Relaxed structures: Pm-3m ScPt(111) on P63/mmc Ti2AlC(0001)

3 cells of ScPt(111) on 7 of Ti2AlC(0001), with [1-21] along [5-4-10]; the film is strained by +0.4% and +0.4% in the plane and −0.2% along its normal. The learned potential PET-MAD placed the film on the substrate, for up to three pairs of terminations. DFT then relaxed up to 6 Å on each side of the interface, with the rest of the substrate held and the rest of the film rigid, and the same atoms of each slab alone.

The interface (14 Al, 14 C, 21 Pt, 21 Sc and 28 Ti atoms), relaxed in r2SCAN+rVV10:
98
Lattice="-1.526 7.9293 0 -6.104 -5.2862 0 0 0 38.4" pbc="T T F"
Al -6.098 -3.526 6.571
Al -4.572 -0.883 6.571
Al -1.52 -0.883 6.571
Al -6.098 1.76 6.571
Al -3.046 1.76 6.571
Al -4.572 4.403 6.571
Al -1.52 4.403 6.571
Ti -6.103 -1.762 8.803
Ti -3.051 -1.763 8.803
Ti -4.577 0.881 8.803
Ti -1.525 0.881 8.803
Ti -6.103 3.524 8.803
Ti -3.051 3.524 8.803
Ti -1.525 6.167 8.803
C -4.577 -2.644 9.967
C -6.103 -0.001 9.967
C -3.051 -0.001 9.967
C -7.629 2.642 9.967
C -4.577 2.642 9.967
C -1.525 2.642 9.967
C -3.051 5.285 9.967
Ti -6.103 -3.525 11.113
Ti -4.577 -0.882 11.113
Ti -1.525 -0.882 11.113
Ti -6.103 1.762 11.113
Ti -3.051 1.762 11.113
Ti -4.577 4.405 11.113
Ti -1.525 4.405 11.113
Al -6.104 -1.762 13.362
Al -3.052 -1.762 13.362
Al -4.578 0.881 13.362
Al -1.526 0.881 13.362
Al -6.104 3.524 13.362
Al -3.052 3.524 13.362
Al -1.526 6.167 13.362
Ti -6.093 -3.51 15.647
Ti -4.584 -0.889 15.648
Ti -1.516 -0.888 15.621
Ti -6.088 1.749 15.627
Ti -3.039 1.771 15.625
Ti -4.58 4.399 15.628
Ti -1.507 4.389 15.645
C -4.58 -2.642 16.805
C -6.094 -0.015 16.798
C -3.047 0.006 16.752
C -7.614 2.643 16.756
C -4.569 2.639 16.81
C -1.504 2.647 16.805
C -3.05 5.277 16.755
Ti -3.033 -1.759 17.905
Ti -4.56 0.888 17.924
Ti -1.526 0.873 17.902
Ti -6.09 3.513 17.928
Ti -3.052 3.526 17.926
Ti -1.522 6.17 17.898
Ti -6.091 -1.752 18.073
Pt -3.687 -2.911 20.049
Pt -6.304 0.966 20.041
Pt -2.224 2.001 20.051
Sc -5.823 -4.429 20.683
Sc -3.938 -0.162 20.68
Sc -2.457 4.626 20.663
Pt -6.114 -1.762 21.717
Pt -4.57 2.653 21.743
Pt -1.521 -0.882 21.877
Sc -3.552 -2.699 22.688
Sc -6.555 0.899 22.691
Sc -2.068 1.784 22.693
Pt -5.603 -4.399 23.543
Pt -4.059 -0.05 23.539
Pt -2.5 4.428 23.528
Sc -6.097 -1.773 24.496
Sc -1.513 -0.894 24.549
Sc -4.564 2.629 24.49
Pt -3.553 -2.66 25.453
Pt -6.605 0.864 25.453
Pt -2.027 1.745 25.453
Sc -5.588 -4.422 26.399
Sc -4.062 -0.017 26.399
Sc -2.536 4.388 26.399
Pt -6.096 -1.779 27.358
Pt -1.518 -0.898 27.358
Pt -4.57 2.626 27.358
Sc -3.552 -2.661 28.239
Sc -6.604 0.863 28.239
Sc -2.026 1.744 28.239
Pt -5.586 -4.422 29.215
Pt -4.06 -0.017 29.215
Pt -2.534 4.389 29.215
Sc -6.095 -1.78 30.154
Sc -1.517 -0.899 30.154
Sc -4.569 2.625 30.154
Pt -3.551 -2.659 30.985
Pt -6.603 0.865 30.985
Pt -2.025 1.746 30.985
Sc -5.589 -4.422 31.891
Sc -4.063 -0.016 31.891
Sc -2.537 4.389 31.891

The strained slab of Pm-3m ScPt(111) alone (21 Pt and 21 Sc atoms), relaxed in r2SCAN+rVV10:
42
Lattice="-1.526 7.9293 0 -6.104 -5.2862 0 0 0 25.6" pbc="T T F"
Pt -3.552 -2.649 6.958
Pt -6.604 0.875 6.957
Pt -2.025 1.757 6.957
Sc -5.593 -4.409 7.419
Sc -4.067 -0.003 7.419
Sc -2.542 4.402 7.419
Pt -6.101 -1.765 8.537
Pt -1.524 -0.884 8.537
Pt -4.575 2.64 8.537
Sc -3.548 -2.65 9.428
Sc -6.6 0.874 9.428
Sc -2.022 1.755 9.428
Pt -5.562 -4.419 10.32
Pt -4.036 -0.014 10.32
Pt -2.51 4.391 10.32
Sc -6.092 -1.768 11.264
Sc -1.514 -0.887 11.264
Sc -4.566 2.637 11.264
Pt -3.561 -2.644 12.222
Pt -6.613 0.88 12.222
Pt -2.035 1.761 12.222
Sc -5.595 -4.406 13.168
Sc -4.069 -0.001 13.168
Sc -2.543 4.404 13.168
Pt -6.104 -1.763 14.127
Pt -1.526 -0.882 14.127
Pt -4.578 2.642 14.127
Sc -3.559 -2.645 15.008
Sc -6.611 0.879 15.008
Sc -2.033 1.76 15.008
Pt -5.594 -4.406 15.984
Pt -4.068 0 15.984
Pt -2.542 4.405 15.984
Sc -6.103 -1.764 16.923
Sc -1.525 -0.883 16.923
Sc -4.577 2.641 16.923
Pt -3.559 -2.643 17.754
Pt -6.611 0.881 17.754
Pt -2.033 1.762 17.754
Sc -5.597 -4.405 18.66
Sc -4.071 0 18.66
Sc -2.545 4.405 18.66

The interface (14 Al, 14 C, 21 Pt, 21 Sc and 28 Ti atoms), relaxed in r2SCAN+rVV10:
98
Lattice="-1.526 7.9293 0 -6.104 -5.2862 0 0 0 38.4" pbc="T T F"
Ti -6.103 -3.527 6.742
Ti -4.577 -0.884 6.742
Ti -1.525 -0.884 6.742
Ti -6.103 1.76 6.742
Ti -3.051 1.76 6.742
Ti -4.577 4.403 6.742
Ti -1.525 4.403 6.742
C -4.576 -2.646 7.893
C -6.102 -0.003 7.893
C -3.05 -0.003 7.893
C -7.628 2.64 7.893
C -4.576 2.64 7.893
C -1.524 2.64 7.893
C -3.05 5.283 7.893
Ti -6.101 -1.765 9.041
Ti -3.049 -1.765 9.041
Ti -4.575 0.878 9.041
Ti -1.523 0.878 9.041
Ti -6.101 3.522 9.041
Ti -3.049 3.522 9.041
Ti -1.523 6.165 9.041
Al -6.104 -3.524 11.299
Al -4.578 -0.881 11.299
Al -1.526 -0.881 11.299
Al -6.104 1.762 11.299
Al -3.052 1.762 11.299
Al -4.578 4.405 11.299
Al -1.526 4.405 11.299
Ti -6.116 -1.764 13.57
Ti -3.039 -1.766 13.571
Ti -4.578 0.9 13.573
Ti -1.542 0.909 13.558
Ti -6.076 3.535 13.56
Ti -3.052 3.529 13.619
Ti -1.536 6.147 13.56
C -0.002 0.003 14.643
C -4.561 -2.645 14.703
C -6.119 -0.008 14.701
C -3.056 0.021 14.701
C -1.544 2.646 14.763
C -4.569 2.66 14.762
C -3.045 5.274 14.761
Ti -6.085 -3.545 15.81
Ti -4.579 -0.879 15.817
Ti -1.516 -0.852 15.81
Ti -6.137 1.762 15.815
Ti -3.075 1.746 15.954
Ti -4.58 4.433 15.956
Ti -1.498 4.399 15.952
Al -1.3 0.935 18.03
Al -6.158 3.301 18.037
Al -1.691 6.323 18.037
Al -5.646 -2.056 18.111
Al -3.026 -1.217 18.118
Al -5.066 0.636 18.105
Al -3.038 3.525 18.691
Pt -3.741 -3.116 19.716
Pt -6.916 -0.49 19.715
Pt -3.056 0.964 19.707
Sc -5.458 1.942 20.628
Sc -0.487 2.221 20.626
Sc -3.215 6.396 20.632
Pt -4.571 -0.884 21.438
Pt -3.054 3.529 21.386
Pt -0.011 0.003 22.044
Sc -3.987 -3.43 22.458
Sc -7.086 -0.129 22.455
Sc -2.686 0.913 22.466
Pt -2.038 -1.764 23.463
Pt -5.1 1.779 23.461
Pt -0.537 2.628 23.472
Sc -4.59 -0.884 24.302
Sc -3.062 3.524 24.328
Sc -1.538 7.917 24.54
Pt -2.552 0.871 25.323
Pt -5.604 4.395 25.323
Pt -1.026 5.276 25.323
Sc -5.095 1.752 26.269
Sc -0.517 2.633 26.269
Sc -3.569 6.157 26.269
Pt -4.586 -0.892 27.228
Pt -3.061 3.514 27.228
Pt -1.535 7.919 27.228
Sc -2.55 0.869 28.109
Sc -5.603 4.393 28.109
Sc -1.024 5.274 28.109
Pt -5.096 1.75 29.085
Pt -0.518 2.631 29.085
Pt -3.57 6.155 29.085
Sc -4.585 -0.893 30.024
Sc -3.059 3.512 30.024
Sc -1.533 7.918 30.024
Pt -2.553 0.869 30.855
Pt -5.605 4.393 30.855
Pt -1.027 5.274 30.855
Sc -5.095 1.753 31.761
Sc -0.517 2.634 31.761
Sc -3.569 6.158 31.761

The interface (14 Al, 14 C, 21 Pt, 21 Sc and 28 Ti atoms), relaxed in r2SCAN+rVV10:
98
Lattice="-1.526 7.9293 0 -6.104 -5.2862 0 0 0 38.4" pbc="T T F"
Al -6.098 -3.526 6.594
Al -4.572 -0.883 6.594
Al -1.52 -0.883 6.594
Al -6.098 1.76 6.594
Al -3.046 1.76 6.594
Al -4.572 4.403 6.594
Al -1.52 4.403 6.594
Ti -6.103 -1.762 8.827
Ti -3.051 -1.763 8.827
Ti -4.577 0.881 8.827
Ti -1.525 0.881 8.827
Ti -6.103 3.524 8.827
Ti -3.051 3.524 8.827
Ti -1.525 6.167 8.827
C -4.577 -2.644 9.99
C -6.103 -0.001 9.99
C -3.051 -0.001 9.99
C -7.629 2.642 9.99
C -4.577 2.642 9.99
C -1.525 2.642 9.99
C -3.051 5.285 9.99
Ti -6.103 -3.525 11.136
Ti -4.577 -0.882 11.136
Ti -1.525 -0.882 11.136
Ti -6.103 1.762 11.136
Ti -3.051 1.762 11.136
Ti -4.577 4.405 11.136
Ti -1.525 4.405 11.136
Al -6.104 -1.762 13.385
Al -3.052 -1.762 13.385
Al -4.578 0.881 13.385
Al -1.526 0.881 13.385
Al -6.104 3.524 13.385
Al -3.052 3.524 13.385
Al -1.526 6.167 13.385
Ti -6.099 -3.526 15.633
Ti -4.565 -0.862 15.67
Ti -1.538 -0.878 15.651
Ti -6.082 1.745 15.675
Ti -3.064 1.754 15.673
Ti -4.563 4.381 15.653
Ti -1.505 4.416 15.655
C -4.567 -2.644 16.762
C -7.624 2.639 16.769
C -1.518 2.643 16.773
C -3.045 5.286 16.779
C -6.085 0.004 16.857
C -3.054 0.004 16.852
C -4.571 2.627 16.855
Ti -6.058 -1.785 17.932
Ti -3.062 -1.802 17.946
Ti -1.518 0.922 17.936
Ti -6.134 3.506 17.928
Ti -2.998 3.526 17.957
Ti -1.552 6.206 17.957
Ti -4.57 0.882 18.07
Pt -4.502 -1.615 20.223
Pt -6.811 2.048 20.23
Pt -2.482 2.222 20.236
Sc -2.029 -0.427 20.378
Sc -4.75 3.792 20.379
Sc -0.923 4.583 20.384
Sc -6.123 -3.535 21.587
Sc -4.61 0.896 21.64
Sc -3.036 5.292 22.193
Pt -6.566 -0.893 22.98
Pt -2.023 0.018 22.986
Pt -5.1 3.517 22.988
Sc -4.093 -1.758 23.637
Sc -2.535 2.61 23.633
Sc -7.099 1.788 23.651
Pt -6.111 -3.523 24.629
Pt -4.575 0.874 24.641
Pt -3.045 5.273 24.8
Sc -6.61 -0.895 25.633
Sc -2.032 -0.014 25.633
Sc -5.084 3.51 25.633
Pt -4.066 -1.776 26.579
Pt -7.119 1.748 26.579
Pt -2.541 2.629 26.579
Sc -6.099 -3.536 27.499
Sc -4.573 0.869 27.499
Sc -3.047 5.275 27.499
Pt -6.609 -0.89 28.515
Pt -2.031 -0.009 28.515
Pt -5.083 3.515 28.515
Sc -4.063 -1.771 29.373
Sc -7.115 1.753 29.373
Sc -2.537 2.634 29.373
Pt -6.096 -3.531 30.209
Pt -4.57 0.874 30.209
Pt -3.044 5.279 30.209
Sc -6.604 -0.89 31.397
Sc -2.026 -0.009 31.397
Sc -5.078 3.515 31.397
Pt -4.062 -1.771 31.856
Pt -7.114 1.753 31.856
Pt -2.536 2.634 31.856

The strained slab of Pm-3m ScPt(111) alone (21 Pt and 21 Sc atoms), relaxed in r2SCAN+rVV10:
42
Lattice="-1.526 7.9293 0 -6.104 -5.2862 0 0 0 25.6" pbc="T T F"
Sc -6.582 -0.9 6.908
Sc -2.004 -0.019 6.908
Sc -5.056 3.505 6.908
Pt -4.031 -1.784 7.847
Pt -7.083 1.74 7.847
Pt -2.505 2.621 7.847
Sc -6.066 -3.546 8.677
Sc -4.54 0.86 8.677
Sc -3.014 5.265 8.677
Pt -6.58 -0.901 9.557
Pt -2.002 -0.02 9.557
Pt -5.054 3.505 9.557
Sc -4.057 -1.775 10.577
Sc -7.109 1.749 10.577
Sc -2.531 2.63 10.577
Pt -6.101 -3.534 11.494
Pt -4.575 0.872 11.494
Pt -3.049 5.277 11.494
Sc -6.633 -0.882 12.436
Sc -2.055 -0.001 12.436
Sc -5.107 3.523 12.436
Pt -4.09 -1.763 13.382
Pt -7.142 1.761 13.382
Pt -2.564 2.642 13.382
Sc -6.122 -3.523 14.302
Sc -4.596 0.882 14.302
Sc -3.07 5.287 14.302
Pt -6.632 -0.877 15.318
Pt -2.054 0.004 15.318
Pt -5.106 3.528 15.318
Sc -4.086 -1.758 16.176
Sc -7.138 1.766 16.176
Sc -2.56 2.647 16.176
Pt -6.119 -3.518 17.012
Pt -4.593 0.887 17.012
Pt -3.067 5.292 17.012
Sc -6.628 -0.878 18.2
Sc -2.05 0.003 18.2
Sc -5.101 3.528 18.2
Pt -4.085 -1.758 18.66
Pt -7.137 1.766 18.66
Pt -2.559 2.647 18.66
